Relaxed structures from a DFT study of an adatom of Cl on free-standing monolayer 2H-MoSe2

They can include metastable forms and reference structures, such as a clean host or a free molecule. Learned potentials proposed many of the starting structures, and made any amorphous part.

A slab (ClMo36Se72, charge -1), relaxed in HSE06:
109
Lattice="19.6876 0 0 -9.8438 17.05 0 0 0 19" pbc="T T F"
Se 0 1.889 6.542
Se 3.276 1.891 6.546
Se 6.561 1.892 6.547
Se 9.844 1.892 6.548
Se 13.127 1.892 6.547
Se 16.412 1.891 6.547
Se -1.638 4.733 6.547
Se 1.638 4.733 6.547
Se 4.919 4.735 6.547
Se 8.202 4.735 6.548
Se 11.486 4.735 6.548
Se 14.769 4.735 6.546
Se -3.279 7.577 6.549
Se 0 7.578 6.548
Se 3.28 7.577 6.549
Se 6.561 7.579 6.548
Se 9.844 7.579 6.548
Se 13.127 7.579 6.548
Se -4.921 10.421 6.549
Se -1.64 10.42 6.55
Se 1.64 10.42 6.55
Se 4.922 10.421 6.549
Se 8.203 10.423 6.547
Se 11.486 10.422 6.547
Se -6.564 13.265 6.547
Se -3.281 13.261 6.549
Se 0 13.261 6.55
Se 3.282 13.261 6.549
Se 6.564 13.265 6.547
Se 9.844 13.268 6.547
Se -8.208 16.105 6.542
Se -4.926 16.102 6.547
Se -1.642 16.101 6.549
Se 1.642 16.101 6.549
Se 4.926 16.102 6.547
Se 8.208 16.105 6.542
Mo 0 0 8.203
Mo 6.56 -0.001 8.197
Mo 13.128 -0.001 8.197
Mo -1.632 2.837 8.194
Mo 1.633 2.837 8.194
Mo 4.92 2.84 8.193
Mo 8.202 2.84 8.196
Mo 11.486 2.84 8.196
Mo 14.768 2.84 8.193
Mo -3.279 5.681 8.196
Mo 0 5.683 8.196
Mo 3.279 5.681 8.196
Mo 6.561 5.683 8.196
Mo 9.844 5.683 8.196
Mo 13.127 5.683 8.196
Mo -4.92 8.526 8.198
Mo -1.639 8.525 8.198
Mo 1.64 8.525 8.198
Mo 4.921 8.526 8.198
Mo 8.203 8.527 8.196
Mo 11.485 8.527 8.196
Mo -6.563 11.369 8.197
Mo -3.28 11.367 8.199
Mo 0 11.367 8.199
Mo 3.281 11.367 8.199
Mo 6.563 11.37 8.197
Mo 9.844 11.369 8.194
Mo -8.202 14.217 8.194
Mo -4.921 14.208 8.197
Mo -1.641 14.207 8.199
Mo 1.641 14.207 8.199
Mo 4.922 14.208 8.197
Mo 8.203 14.218 8.194
Mo -6.57 17.045 8.194
Mo 0 17.048 8.198
Mo 6.57 17.045 8.194
Se 3.274 1.89 9.847
Se 6.557 1.893 9.845
Se 9.844 1.894 9.846
Se 13.131 1.893 9.845
Se 16.414 1.89 9.847
Se -1.636 4.728 9.847
Se 1.636 4.729 9.847
Se 4.919 4.732 9.845
Se 8.202 4.735 9.845
Se 11.486 4.735 9.845
Se 14.77 4.732 9.845
Se -3.28 7.575 9.847
Se 0 7.575 9.848
Se 3.28 7.575 9.847
Se 6.562 7.578 9.846
Se 9.844 7.579 9.845
Se 13.126 7.578 9.846
Se -4.923 10.422 9.847
Se -1.641 10.419 9.849
Se 1.641 10.419 9.849
Se 4.924 10.422 9.847
Se 8.205 10.425 9.846
Se 11.483 10.424 9.846
Se -6.566 13.269 9.848
Se -3.283 13.262 9.848
Se 0 13.261 9.849
Se 3.283 13.262 9.848
Se 6.567 13.269 9.848
Se 9.844 13.269 9.847
Se -4.931 16.103 9.847
Se -1.643 16.103 9.847
Se 1.644 16.103 9.847
Se 4.931 16.103 9.847
Se 0 1.88 9.865
Se -8.215 16.11 9.865
Se 8.216 16.11 9.866
Cl -0.002 0.001 12.458

A slab (ClMo36Se72, charge +1, net moment 2 μB), relaxed in HSE06:
109
Lattice="19.6876 0 0 -9.8438 17.05 0 0 0 19" pbc="T T F"
Se 0 1.899 6.646
Se 3.28 1.894 6.645
Se 6.559 1.895 6.643
Se 9.842 1.897 6.643
Se 13.124 1.894 6.645
Se 16.4 1.898 6.644
Se -1.64 4.734 6.648
Se 1.637 4.737 6.646
Se 4.921 4.739 6.644
Se 8.203 4.736 6.643
Se 11.48 4.737 6.643
Se 14.764 4.741 6.644
Se -3.284 7.578 6.645
Se -0.001 7.58 6.646
Se 3.281 7.577 6.645
Se 6.558 7.578 6.644
Se 9.843 7.581 6.643
Se 13.126 7.577 6.643
Se -4.922 10.422 6.644
Se -1.64 10.418 6.645
Se 1.637 10.42 6.646
Se 4.92 10.422 6.645
Se 8.202 10.419 6.645
Se 11.483 10.419 6.643
Se -6.563 13.261 6.646
Se -3.284 13.261 6.644
Se 0 13.263 6.645
Se 3.283 13.261 6.648
Se 6.558 13.259 6.646
Se 9.845 13.262 6.643
Se -8.204 16.102 6.643
Se -4.921 16.105 6.643
Se -1.641 16.101 6.643
Se 1.635 16.102 6.644
Se 4.916 16.106 6.644
Se 8.203 16.102 6.66
Mo 0.015 0.009 8.302
Mo 6.564 0 8.294
Mo 9.84 0.004 8.295
Mo 16.389 0.01 8.298
Mo 1.642 2.844 8.298
Mo 4.92 2.845 8.295
Mo 8.199 2.841 8.294
Mo 11.484 2.843 8.295
Mo 14.762 2.85 8.297
Mo 18.043 2.838 8.3
Mo -3.281 5.683 8.297
Mo -0.001 5.687 8.298
Mo 3.278 5.682 8.296
Mo 6.564 5.683 8.295
Mo 9.841 5.687 8.294
Mo 13.121 5.683 8.295
Mo -4.924 8.528 8.296
Mo -1.644 8.524 8.297
Mo 1.642 8.525 8.297
Mo 4.92 8.528 8.296
Mo 8.2 8.523 8.295
Mo 11.486 8.525 8.294
Mo -3.279 11.366 8.296
Mo -0.002 11.37 8.297
Mo 3.278 11.365 8.298
Mo 6.562 11.366 8.298
Mo 9.845 11.369 8.295
Mo 13.122 11.364 8.296
Mo -8.203 14.209 8.298
Mo -4.923 14.212 8.296
Mo -1.644 14.207 8.296
Mo 1.641 14.209 8.297
Mo 4.922 14.213 8.299
Mo 8.203 14.189 8.301
Mo -6.563 17.046 8.295
Mo 3.273 17.048 8.297
Se 3.283 1.893 9.947
Se 6.559 1.895 9.946
Se 9.842 1.898 9.946
Se 13.122 1.895 9.947
Se -1.641 4.736 9.949
Se 1.639 4.738 9.95
Se 4.922 4.739 9.947
Se 8.203 4.735 9.946
Se 11.48 4.737 9.946
Se 14.762 4.742 9.949
Se -3.285 7.578 9.948
Se -0.001 7.581 9.949
Se 3.282 7.577 9.949
Se 6.56 7.577 9.947
Se 9.843 7.58 9.946
Se 13.125 7.577 9.947
Se -4.922 10.422 9.948
Se -1.641 10.419 9.949
Se 1.637 10.42 9.949
Se 4.92 10.42 9.95
Se 8.205 10.417 9.947
Se 11.482 10.417 9.948
Se -6.562 13.26 9.948
Se -3.284 13.261 9.948
Se -0.001 13.264 9.948
Se 3.281 13.26 9.949
Se -4.92 16.105 9.948
Se -1.641 16.102 9.947
Se 1.633 16.103 9.949
Se 8.211 16.097 9.903
Se 0.003 1.904 9.955
Se 16.396 1.905 9.953
Se 6.555 13.255 9.955
Se 9.849 13.254 9.954
Se -8.194 16.103 9.954
Se 4.908 16.106 9.953
Cl 8.682 15.833 12.357

A slab (ClMo36Se72, net moment 1 μB), relaxed in HSE06:
109
Lattice="19.6876 0 0 -9.8438 17.05 0 0 0 19" pbc="T T F"
Se 0 1.907 6.617
Se 3.281 1.91 6.614
Se 6.563 1.908 6.613
Se 9.844 1.908 6.613
Se 13.125 1.908 6.613
Se 16.407 1.91 6.613
Se 8.203 4.75 6.613
Se 11.485 4.75 6.613
Se -1.64 4.751 6.614
Se 1.641 4.751 6.614
Se 4.922 4.75 6.613
Se 14.767 4.75 6.613
Se -3.281 7.593 6.615
Se 0 7.592 6.615
Se 3.281 7.593 6.615
Se 6.561 7.591 6.614
Se 9.844 7.592 6.616
Se 13.127 7.591 6.614
Se -4.923 10.435 6.618
Se -1.641 10.434 6.615
Se 1.641 10.434 6.615
Se 4.924 10.435 6.618
Se 8.202 10.43 6.616
Se 11.486 10.43 6.616
Se -6.56 13.276 6.617
Se -3.28 13.275 6.615
Se 0 13.275 6.615
Se 3.281 13.275 6.615
Se 6.561 13.276 6.617
Se 9.844 13.275 6.632
Se -8.202 16.119 6.615
Se -4.922 16.116 6.616
Se -1.64 16.116 6.613
Se 1.641 16.116 6.613
Se 4.923 16.116 6.616
Se 8.202 16.119 6.615
Mo 0 0.012 8.267
Mo 3.281 0.018 8.265
Mo 6.563 0.014 8.264
Mo 9.844 0.014 8.263
Mo 13.125 0.014 8.264
Mo 16.407 0.018 8.265
Mo -1.641 2.857 8.265
Mo 1.642 2.857 8.265
Mo 4.922 2.856 8.263
Mo 8.203 2.855 8.263
Mo 11.485 2.855 8.263
Mo 14.766 2.856 8.263
Mo -3.281 5.698 8.264
Mo 0 5.698 8.264
Mo 3.281 5.698 8.264
Mo 6.563 5.696 8.263
Mo 9.844 5.696 8.264
Mo 13.125 5.696 8.263
Mo -4.922 8.538 8.266
Mo -1.641 8.539 8.265
Mo 1.641 8.539 8.265
Mo 4.922 8.538 8.265
Mo 8.2 8.536 8.266
Mo 11.488 8.536 8.266
Mo -6.565 11.382 8.269
Mo -3.28 11.381 8.266
Mo 0 11.381 8.265
Mo 3.281 11.381 8.266
Mo 6.565 11.382 8.269
Mo 9.844 11.36 8.27
Mo -8.189 14.234 8.272
Mo -4.919 14.22 8.267
Mo -1.64 14.223 8.264
Mo 1.64 14.223 8.264
Mo 4.92 14.22 8.267
Mo 8.189 14.234 8.272
Se 0 1.91 9.915
Se 3.283 1.912 9.915
Se 6.563 1.909 9.913
Se 9.844 1.908 9.913
Se 13.125 1.909 9.913
Se 16.405 1.912 9.915
Se 4.922 4.75 9.914
Se 8.203 4.749 9.913
Se 11.485 4.749 9.913
Se 14.766 4.75 9.914
Se -1.64 4.751 9.915
Se 1.641 4.751 9.915
Se -3.281 7.591 9.915
Se 0 7.592 9.915
Se 3.281 7.591 9.915
Se 6.56 7.588 9.916
Se 9.844 7.588 9.915
Se 13.128 7.588 9.916
Se -4.921 10.433 9.916
Se -1.64 10.433 9.916
Se 1.64 10.433 9.916
Se 4.921 10.433 9.916
Se 8.196 10.422 9.922
Se 11.492 10.422 9.922
Se -6.552 13.275 9.923
Se -3.278 13.275 9.917
Se 0 13.276 9.915
Se 3.278 13.275 9.917
Se 6.553 13.275 9.923
Se 9.844 13.281 9.868
Se -8.198 16.128 9.922
Se -4.92 16.119 9.915
Se -1.64 16.118 9.914
Se 1.64 16.118 9.914
Se 4.921 16.119 9.915
Se 8.198 16.128 9.922
Cl 9.842 13.625 12.387

A slab (ClMo36Se72, net moment 1 μB), relaxed in HSE06:
109
Lattice="19.6876 0 0 -9.8438 17.05 0 0 0 19" pbc="T T F"
Se 0.002 1.897 6.605
Se 3.281 1.894 6.607
Se 6.562 1.894 6.604
Se 9.843 1.894 6.604
Se 13.125 1.894 6.607
Se 16.404 1.897 6.605
Se -1.641 4.735 6.608
Se 1.641 4.738 6.605
Se 4.922 4.736 6.604
Se 8.203 4.736 6.604
Se 11.484 4.736 6.604
Se 14.765 4.738 6.605
Se -3.281 7.578 6.606
Se -0.001 7.578 6.606
Se 3.281 7.578 6.605
Se 6.562 7.578 6.604
Se 9.844 7.578 6.604
Se 13.125 7.578 6.605
Se -4.922 10.42 6.606
Se -1.641 10.419 6.606
Se 1.64 10.42 6.606
Se 4.92 10.418 6.605
Se 8.203 10.42 6.607
Se 11.486 10.418 6.605
Se -6.564 13.262 6.608
Se -3.282 13.261 6.606
Se 0 13.261 6.606
Se 3.282 13.262 6.608
Se 6.561 13.258 6.605
Se 9.845 13.258 6.605
Se -8.2 16.103 6.604
Se -4.92 16.102 6.605
Se -1.641 16.102 6.605
Se 1.639 16.102 6.605
Se 4.918 16.103 6.605
Se 8.203 16.103 6.619
Mo 0.016 0.009 8.259
Mo 6.563 0 8.255
Mo 9.843 0 8.255
Mo 16.39 0.009 8.259
Mo -1.641 2.839 8.258
Mo 1.64 2.846 8.256
Mo 4.923 2.842 8.255
Mo 8.203 2.841 8.254
Mo 11.483 2.842 8.255
Mo 14.766 2.846 8.256
Mo -3.282 5.684 8.256
Mo 0.001 5.684 8.256
Mo 3.281 5.684 8.255
Mo 6.562 5.683 8.254
Mo 9.844 5.683 8.254
Mo 13.125 5.684 8.255
Mo -4.922 8.525 8.256
Mo -1.641 8.525 8.256
Mo 1.64 8.525 8.256
Mo 4.922 8.524 8.255
Mo 8.203 8.524 8.255
Mo 11.484 8.524 8.255
Mo -6.563 11.365 8.256
Mo -3.282 11.367 8.256
Mo 0 11.367 8.256
Mo 3.281 11.365 8.256
Mo 6.559 11.365 8.256
Mo 9.847 11.365 8.256
Mo -8.206 14.21 8.258
Mo -4.921 14.209 8.256
Mo -1.641 14.208 8.255
Mo 1.64 14.209 8.256
Mo 4.924 14.21 8.258
Mo 8.203 14.189 8.259
Mo -6.559 17.048 8.256
Mo 3.278 17.048 8.256
Se 0.005 1.904 9.912
Se 3.283 1.895 9.905
Se 6.563 1.895 9.905
Se 9.843 1.895 9.905
Se 13.123 1.895 9.905
Se 16.401 1.904 9.912
Se -1.641 4.736 9.906
Se 1.642 4.739 9.907
Se 4.922 4.736 9.905
Se 8.203 4.736 9.904
Se 11.484 4.736 9.905
Se 14.764 4.739 9.907
Se -3.281 7.578 9.906
Se 0 7.578 9.906
Se 3.281 7.578 9.905
Se 6.562 7.577 9.905
Se 9.844 7.577 9.905
Se 13.125 7.578 9.905
Se -4.922 10.419 9.906
Se -1.641 10.419 9.906
Se 1.64 10.419 9.906
Se 4.92 10.416 9.907
Se 8.203 10.417 9.905
Se 11.486 10.416 9.907
Se -6.563 13.261 9.906
Se -3.281 13.261 9.906
Se 0 13.261 9.906
Se 3.281 13.261 9.906
Se 6.557 13.252 9.912
Se 9.849 13.252 9.912
Se -8.193 16.102 9.912
Se -4.919 16.102 9.907
Se -1.641 16.103 9.905
Se 1.637 16.102 9.907
Se 4.911 16.102 9.912
Se 8.203 16.103 9.852
Cl 8.214 16.107 12.396

A slab (ClMo36Se72, net moment 1 μB), relaxed in HSE06:
109
Lattice="19.6876 0 0 -9.8438 17.05 0 0 0 19" pbc="T T F"
Se 0.004 1.895 6.617
Se 3.283 1.893 6.616
Se 6.564 1.894 6.612
Se 9.846 1.894 6.612
Se 13.127 1.893 6.615
Se 16.407 1.896 6.615
Se -1.638 4.733 6.618
Se 1.643 4.736 6.615
Se 4.924 4.735 6.613
Se 8.205 4.735 6.612
Se 11.486 4.735 6.612
Se 14.768 4.737 6.614
Se -3.278 7.576 6.614
Se 0.003 7.576 6.615
Se 3.284 7.577 6.614
Se 6.565 7.577 6.613
Se 9.846 7.577 6.612
Se 13.128 7.577 6.613
Se -4.919 10.418 6.614
Se -1.638 10.418 6.614
Se 1.644 10.418 6.615
Se 4.924 10.418 6.615
Se 8.205 10.419 6.616
Se 11.488 10.418 6.613
Se -6.561 13.261 6.616
Se -3.279 13.26 6.614
Se 0.003 13.26 6.614
Se 3.286 13.261 6.618
Se 6.565 13.258 6.617
Se 9.848 13.258 6.614
Se -8.198 16.101 6.614
Se -4.918 16.101 6.613
Se -1.638 16.101 6.613
Se 1.641 16.101 6.614
Se 4.921 16.102 6.615
Se 8.206 16.102 6.632
Mo 0.019 0.006 8.272
Mo 6.565 -0.001 8.263
Mo 9.845 -0.001 8.263
Mo 16.391 0.009 8.27
Mo -1.638 2.838 8.269
Mo 1.643 2.844 8.267
Mo 4.925 2.841 8.263
Mo 8.205 2.841 8.262
Mo 11.485 2.841 8.263
Mo 14.767 2.845 8.266
Mo -3.28 5.683 8.265
Mo 0.003 5.683 8.266
Mo 3.284 5.682 8.264
Mo 6.565 5.682 8.263
Mo 9.846 5.683 8.262
Mo 13.127 5.683 8.263
Mo -4.919 8.524 8.263
Mo -1.638 8.524 8.264
Mo 1.643 8.524 8.265
Mo 4.924 8.523 8.264
Mo 8.206 8.523 8.263
Mo 11.487 8.523 8.263
Mo -6.56 11.364 8.264
Mo -3.279 11.365 8.264
Mo 0.003 11.366 8.264
Mo 3.284 11.364 8.266
Mo 6.562 11.364 8.267
Mo 9.85 11.364 8.265
Mo -8.202 14.208 8.267
Mo -4.918 14.207 8.264
Mo -1.638 14.207 8.263
Mo 1.642 14.208 8.265
Mo 4.926 14.209 8.269
Mo 8.208 14.189 8.272
Mo -6.557 17.046 8.265
Mo 3.279 17.048 8.266
Se 0.007 1.902 9.922
Se 3.286 1.894 9.915
Se 6.566 1.894 9.913
Se 9.845 1.894 9.913
Se 13.124 1.895 9.914
Se 16.403 1.905 9.922
Se -1.638 4.736 9.916
Se 1.645 4.738 9.916
Se 4.925 4.735 9.914
Se 8.206 4.735 9.912
Se 11.486 4.736 9.913
Se 14.766 4.739 9.915
Se -3.279 7.577 9.915
Se 0.002 7.577 9.915
Se 3.284 7.577 9.914
Se 6.565 7.576 9.914
Se 9.846 7.576 9.913
Se 13.127 7.577 9.913
Se -4.919 10.418 9.914
Se -1.638 10.418 9.914
Se 1.643 10.418 9.915
Se 4.923 10.415 9.916
Se 8.207 10.416 9.915
Se 11.489 10.415 9.915
Se 9.853 13.25 9.922
Se -6.559 13.259 9.915
Se -3.278 13.26 9.914
Se 0.002 13.26 9.914
Se 3.283 13.26 9.916
Se 6.56 13.252 9.922
Se -8.188 16.101 9.922
Se -4.916 16.101 9.915
Se -1.639 16.102 9.913
Se 1.638 16.102 9.915
Se 4.911 16.101 9.922
Se 8.211 16.099 9.868
Cl 8.505 15.944 12.388

A slab (ClMo36Se72, charge -1), relaxed in HSE06:
109
Lattice="19.6876 0 0 -9.8438 17.05 0 0 0 19" pbc="T T F"
Se -0.012 1.891 6.625
Se 3.263 1.902 6.612
Se 6.548 1.9 6.613
Se 9.832 1.899 6.613
Se 13.116 1.9 6.613
Se 16.4 1.902 6.612
Se -1.65 4.741 6.62
Se 1.626 4.741 6.62
Se 4.906 4.744 6.615
Se 8.189 4.744 6.613
Se 11.474 4.744 6.613
Se 14.757 4.744 6.615
Se -3.291 7.586 6.619
Se -0.012 7.585 6.621
Se 3.267 7.586 6.619
Se 6.548 7.587 6.615
Se 9.832 7.588 6.613
Se 13.116 7.587 6.615
Se -4.934 10.43 6.62
Se -1.653 10.426 6.621
Se 1.629 10.426 6.621
Se 4.91 10.43 6.62
Se 8.187 10.431 6.612
Se 11.476 10.431 6.612
Se -6.583 13.273 6.625
Se -3.297 13.266 6.62
Se -0.012 13.266 6.619
Se 3.273 13.266 6.62
Se 6.559 13.273 6.625
Se 9.832 13.28 6.62
Se -8.225 16.104 6.62
Se -4.936 16.104 6.612
Se -1.654 16.106 6.615
Se 1.629 16.106 6.615
Se 4.912 16.104 6.612
Se 8.201 16.104 6.621
Mo 3.264 0.004 8.254
Mo 6.549 0.005 8.261
Mo 9.832 0.005 8.263
Mo 13.115 0.005 8.261
Mo 16.399 0.004 8.254
Mo 1.627 2.847 8.269
Mo 4.907 2.848 8.261
Mo 8.19 2.848 8.261
Mo 11.473 2.848 8.261
Mo 14.756 2.848 8.261
Mo 18.036 2.847 8.269
Mo -0.012 5.691 8.27
Mo 3.267 5.69 8.267
Mo 6.549 5.691 8.263
Mo 9.832 5.691 8.261
Mo 13.115 5.691 8.263
Mo 16.396 5.69 8.267
Mo -1.652 8.532 8.27
Mo 1.628 8.532 8.27
Mo 4.909 8.533 8.267
Mo 8.19 8.535 8.261
Mo 11.473 8.535 8.261
Mo 14.754 8.533 8.267
Mo -3.293 11.373 8.27
Mo -0.012 11.373 8.27
Mo 3.269 11.373 8.27
Mo 6.551 11.376 8.269
Mo 9.832 11.379 8.254
Mo 13.112 11.376 8.269
Mo -4.936 14.215 8.269
Mo -1.654 14.214 8.267
Mo 1.629 14.214 8.267
Mo 4.912 14.215 8.269
Mo 8.2 14.22 8.283
Mo 11.464 14.22 8.282
Mo 9.832 17.047 8.283
Se -0.012 1.897 9.925
Se 3.267 1.892 9.913
Se 6.548 1.9 9.91
Se 9.832 1.901 9.911
Se 13.116 1.9 9.91
Se 16.396 1.892 9.913
Se -1.653 4.74 9.918
Se 1.629 4.74 9.919
Se 4.909 4.74 9.913
Se 8.191 4.743 9.911
Se 11.472 4.743 9.911
Se 14.754 4.74 9.913
Se -3.295 7.584 9.918
Se -0.012 7.584 9.92
Se 3.27 7.584 9.918
Se 6.553 7.587 9.913
Se 9.832 7.588 9.91
Se 13.111 7.587 9.913
Se -4.937 10.428 9.918
Se -1.653 10.427 9.92
Se 1.629 10.427 9.92
Se 4.913 10.428 9.919
Se 8.198 10.433 9.913
Se 11.466 10.433 9.913
Se -6.579 13.271 9.925
Se -3.296 13.27 9.918
Se -0.012 13.269 9.918
Se 3.272 13.27 9.918
Se 6.555 13.27 9.925
Se 9.832 13.27 9.942
Se -8.216 16.109 9.942
Se -4.943 16.112 9.913
Se -1.656 16.111 9.913
Se 1.631 16.111 9.913
Se 4.919 16.112 9.913
Se 8.193 16.109 9.942
Cl 9.834 15.162 12.388

A slab (ClMo36Se72, charge +1), relaxed in rev-vdW-DF2:
109
Lattice="19.8217 0 0 -9.9108 17.1661 0 0 0 19" pbc="T T F"
Se 0.01 1.923 6.809
Se 3.308 1.91 6.817
Se 6.609 1.909 6.806
Se 9.909 1.909 6.807
Se 13.211 1.91 6.818
Se 16.507 1.923 6.81
Se -1.652 4.765 6.82
Se 1.656 4.775 6.81
Se 4.958 4.769 6.806
Se 8.259 4.768 6.806
Se 11.56 4.769 6.807
Se 14.862 4.775 6.811
Se -3.304 7.629 6.811
Se 0 7.629 6.81
Se 3.304 7.63 6.809
Se 6.608 7.627 6.807
Se 9.91 7.627 6.807
Se 13.214 7.629 6.809
Se -4.956 10.49 6.811
Se -1.652 10.491 6.811
Se 1.653 10.491 6.811
Se 4.952 10.484 6.811
Se 8.259 10.486 6.818
Se 11.566 10.484 6.811
Se 6.599 13.335 6.811
Se 9.919 13.335 6.81
Se -6.61 13.353 6.82
Se -3.304 13.352 6.811
Se 0.001 13.352 6.811
Se 3.306 13.353 6.821
Se -8.24 16.214 6.81
Se -4.948 16.213 6.81
Se -1.651 16.213 6.809
Se 1.645 16.213 6.811
Se 4.937 16.214 6.811
Se 8.259 16.212 6.882
Mo 0.074 0.042 8.501
Mo 6.611 0.004 8.483
Mo 9.908 0.004 8.483
Mo 16.445 0.042 8.502
Mo 1.656 2.876 8.49
Mo 4.962 2.865 8.483
Mo 8.259 2.862 8.481
Mo 11.556 2.865 8.484
Mo 14.862 2.876 8.491
Mo 18.17 2.853 8.493
Mo 0.005 5.724 8.486
Mo 3.309 5.723 8.482
Mo 6.608 5.722 8.48
Mo 9.91 5.721 8.481
Mo 13.21 5.723 8.483
Mo 16.513 5.724 8.487
Mo -4.956 8.583 8.484
Mo -1.652 8.582 8.484
Mo 1.653 8.583 8.483
Mo 4.957 8.578 8.483
Mo 8.259 8.575 8.484
Mo 11.561 8.578 8.483
Mo -3.305 11.445 8.484
Mo 0.001 11.445 8.484
Mo 3.305 11.439 8.487
Mo 6.596 11.433 8.491
Mo 9.922 11.433 8.491
Mo 13.213 11.439 8.487
Mo 8.259 14.221 8.502
Mo -4.952 14.309 8.487
Mo -1.652 14.306 8.484
Mo 1.648 14.309 8.487
Mo 4.963 14.31 8.494
Mo 11.555 14.309 8.494
Mo -6.592 17.162 8.49
Mo 3.289 17.162 8.491
Se 8.26 16.213 9.96
Se 0.02 1.943 10.175
Se 3.317 1.915 10.158
Se 6.612 1.91 10.157
Se 9.906 1.91 10.157
Se 13.202 1.915 10.159
Se 16.499 1.943 10.176
Se -1.651 4.774 10.159
Se 1.661 4.784 10.162
Se 4.961 4.771 10.157
Se 8.259 4.768 10.154
Se 11.558 4.771 10.157
Se 14.858 4.784 10.163
Se -3.304 7.632 10.159
Se 0.001 7.632 10.158
Se 3.305 7.629 10.156
Se 6.608 7.623 10.157
Se 9.911 7.624 10.157
Se 13.213 7.629 10.157
Se -4.953 10.489 10.159
Se -1.652 10.49 10.156
Se 1.65 10.489 10.159
Se 4.947 10.475 10.163
Se 8.259 10.475 10.159
Se 11.571 10.475 10.163
Se -6.602 13.349 10.159
Se 3.299 13.349 10.16
Se 6.587 13.317 10.176
Se 9.932 13.317 10.176
Se -3.301 13.351 10.159
Se -0.002 13.351 10.159
Se -8.219 16.212 10.175
Se -4.938 16.213 10.162
Se -1.652 16.214 10.157
Se 1.634 16.213 10.163
Se 4.916 16.212 10.176
Cl 8.26 16.213 12.194

A slab (ClMo36Se72, net moment 1 μB), relaxed in rev-vdW-DF2:
109
Lattice="19.8217 0 0 -9.9108 17.1661 0 0 0 19" pbc="T T F"
Se 0 1.91 6.615
Se 3.302 1.908 6.614
Se 6.606 1.908 6.611
Se 9.91 1.908 6.612
Se 13.214 1.908 6.615
Se 16.515 1.912 6.613
Se -1.652 4.767 6.618
Se 1.651 4.77 6.615
Se 4.954 4.769 6.612
Se 8.258 4.769 6.612
Se 11.562 4.769 6.612
Se 14.866 4.771 6.614
Se -3.303 7.629 6.614
Se 0 7.629 6.615
Se 3.303 7.63 6.615
Se 6.606 7.63 6.612
Se 9.91 7.63 6.611
Se 13.215 7.63 6.612
Se -4.955 10.491 6.613
Se -1.651 10.49 6.615
Se 1.652 10.491 6.615
Se 4.954 10.491 6.615
Se 8.257 10.492 6.614
Se 11.565 10.49 6.611
Se 9.914 13.35 6.61
Se -6.608 13.352 6.615
Se -3.303 13.351 6.613
Se 0.001 13.351 6.614
Se 3.305 13.352 6.618
Se 6.606 13.35 6.615
Se -8.256 16.211 6.61
Se -4.953 16.211 6.611
Se -1.652 16.212 6.612
Se 1.65 16.212 6.614
Se 4.95 16.213 6.613
Se 8.258 16.213 6.623
Mo 0.016 0.004 8.29
Mo 6.607 0.001 8.284
Mo 9.909 0.001 8.285
Mo 13.209 -0.001 8.288
Mo 16.499 0.011 8.288
Mo 1.651 2.864 8.288
Mo 4.955 2.862 8.284
Mo 8.258 2.862 8.284
Mo 11.561 2.862 8.285
Mo 14.864 2.866 8.288
Mo 18.169 2.858 8.291
Mo -3.305 5.723 8.288
Mo 0.001 5.723 8.288
Mo 3.304 5.722 8.287
Mo 6.606 5.723 8.285
Mo 9.91 5.723 8.284
Mo 13.213 5.723 8.285
Mo -4.955 8.583 8.286
Mo -1.652 8.583 8.287
Mo 1.652 8.583 8.288
Mo 4.955 8.583 8.287
Mo 8.258 8.583 8.285
Mo 11.562 8.583 8.284
Mo -6.607 11.443 8.286
Mo -3.303 11.444 8.286
Mo 0 11.444 8.287
Mo 3.304 11.443 8.288
Mo 6.604 11.444 8.288
Mo 9.915 11.442 8.284
Mo -8.261 14.306 8.287
Mo -4.955 14.306 8.285
Mo -1.652 14.305 8.286
Mo 1.651 14.306 8.288
Mo 4.958 14.307 8.291
Mo 8.264 14.289 8.29
Mo -6.603 17.164 8.283
Se 8.27 16.206 9.903
Se 0.004 1.913 9.966
Se 3.305 1.906 9.958
Se 6.607 1.908 9.957
Se 9.909 1.909 9.957
Se 13.211 1.91 9.959
Se 16.512 1.918 9.965
Se -1.652 4.769 9.961
Se 1.653 4.771 9.961
Se 4.956 4.768 9.958
Se 8.258 4.769 9.956
Se 11.561 4.77 9.957
Se 14.863 4.773 9.961
Se -3.304 7.63 9.96
Se 0 7.63 9.961
Se 3.304 7.629 9.959
Se 6.608 7.629 9.958
Se 9.91 7.63 9.957
Se 13.213 7.631 9.958
Se -4.955 10.491 9.959
Se -1.652 10.491 9.959
Se 1.651 10.491 9.961
Se 4.954 10.488 9.962
Se 8.261 10.49 9.958
Se 11.564 10.489 9.958
Se 6.605 13.345 9.966
Se 9.917 13.341 9.964
Se -6.607 13.352 9.959
Se -3.304 13.352 9.959
Se -0.001 13.352 9.96
Se 3.303 13.352 9.961
Se -8.247 16.213 9.964
Se -4.953 16.212 9.958
Se -1.653 16.213 9.957
Se 1.646 16.213 9.961
Se 4.943 16.213 9.965
Cl 8.803 15.886 12.39
